Relaxed crystal structures

Y2NbPd9 (P4/mmm), relaxed in r2SCAN:
{"group": "P4/mmm", "cell": {"a": 4.036, "c": 12.142}, "sites": [["Y", "2g", 0, 0, 0.3332], ["Nb", "1a", 0, 0, 0], ["Pd", "1c", 0.5, 0.5, 0], ["Pd", "2e", 0, 0.5, 0.5], ["Pd", "2h", 0.5, 0.5, 0.3263], ["Pd", "4i", 0, 0.5, 0.1532]]}

NbV2Pd9 (I4/mmm), relaxed in r2SCAN:
{"group": "I4/mmm", "cell": {"a": 3.88, "c": 23.559}, "sites": [["Nb", "2a", 0, 0, 0], ["V", "4e", 0, 0, 0.3319], ["Pd", "2b", 0, 0, 0.5], ["Pd", "4e", 0, 0, 0.1677], ["Pd", "4d", 0, 0.5, 0.25], ["Pd", "8g", 0, 0.5, 0.0839]]}

Nb2CoPd5 (P-4m2), relaxed in r2SCAN:
{"group": "P-4m2", "cell": {"a": 3.892, "c": 7.866}, "sites": [["Co", "1a", 0, 0, 0], ["Pd", "1b", 0.5, 0.5, 0], ["Pd", "1c", 0.5, 0.5, 0.5], ["Pd", "1d", 0, 0, 0.5], ["Nb", "2g", 0, 0.5, 0.245], ["Pd", "2g", 0, 0.5, 0.7588]]}

Nb2CoPd9 (I4/mmm), relaxed in r2SCAN:
{"group": "I4/mmm", "cell": {"a": 3.928, "c": 23.266}, "sites": [["Co", "2a", 0, 0, 0], ["Nb", "4e", 0, 0, 0.3359], ["Pd", "2b", 0, 0, 0.5], ["Pd", "4e", 0, 0, 0.1642], ["Pd", "4d", 0, 0.5, 0.25], ["Pd", "8g", 0, 0.5, 0.0825]]}

NbCoPd4 (Amm2), relaxed in r2SCAN:
{"group": "Amm2", "cell": {"a": 3.883, "b": 3.882, "c": 11.738}, "sites": [["Nb", "2a", 0, 0, 0.002], ["Co", "2a", 0, 0, 0.667], ["Pd", "2a", 0, 0, 0.3395], ["Pd", "2b", 0.5, 0, 0.5046], ["Pd", "2b", 0.5, 0, 0.1672], ["Pd", "2b", 0.5, 0, 0.8351]]}

NbCoPd4 (P4/nmm), relaxed in r2SCAN:
{"group": "P4/nmm", "origin": 1, "cell": {"a": 3.907, "c": 11.537}, "sites": [["Pd", "2a", 0, 0, 0], ["Nb", "2c", 0, 0.5, 0.1719], ["Pd", "2c", 0, 0.5, 0.8227], ["Pd", "4f", 0, 0, 0.3439], ["Co", "2c", 0, 0.5, 0.5057]]}

NbCoPd4 (Amm2), relaxed in PBEsol:
{"group": "Amm2", "cell": {"a": 3.901, "b": 3.844, "c": 11.395}, "sites": [["Nb", "2a", 0, 0, 0.002], ["Co", "2a", 0, 0, 0.6536], ["Pd", "2a", 0, 0, 0.3304], ["Pd", "2b", 0.5, 0, 0.4983], ["Pd", "2b", 0.5, 0, 0.1618], ["Pd", "2b", 0.5, 0, 0.8265]]}

Nb2NiPd9 (I4/mmm), relaxed in PBEsol:
{"group": "I4/mmm", "cell": {"a": 3.881, "c": 23.176}, "sites": [["Ni", "2a", 0, 0, 0], ["Nb", "4e", 0, 0, 0.3358], ["Pd", "2b", 0, 0, 0.5], ["Pd", "4e", 0, 0, 0.1637], ["Pd", "4d", 0, 0.5, 0.25], ["Pd", "8g", 0, 0.5, 0.0822]]}

NbNi2Pd9 (P-3m1), relaxed in r2SCAN:
{"group": "P-3m1", "cell": {"a": 5.482, "c": 6.716}, "sites": [["Nb", "1a", 0, 0, 0], ["Ni", "2d", "1/3", "2/3", 0.3274], ["Pd", "3e", 0.5, 0, 0], ["Pd", "6i", 0.8336, 0.1664, 0.3335]]}

NbCoPd7 (Imm2), relaxed in r2SCAN:
{"group": "Imm2", "cell": {"a": 3.882, "b": 8.281, "c": 8.275}, "sites": [["Nb", "2a", 0, 0, 0], ["Co", "2a", 0, 0, 0.3373], ["Pd", "2a", 0, 0, 0.6698], ["Pd", "4d", 0, 0.3331, 0.0006], ["Pd", "4d", 0, 0.3343, 0.3394], ["Pd", "4d", 0, 0.3384, 0.67]]}

NbV3Pd8 (Pmmm), relaxed in r2SCAN:
{"group": "Pmmm", "cell": {"a": 2.771, "b": 8.315, "c": 7.682}, "sites": [["Nb", "1a", 0, 0, 0], ["V", "1c", 0, 0, 0.5], ["V", "2t", 0.5, 0.5, 0.2501], ["Pd", "2m", 0, 0.3367, 0], ["Pd", "2n", 0, 0.3389, 0.5], ["Pd", "4v", 0.5, 0.1663, 0.2554]]}
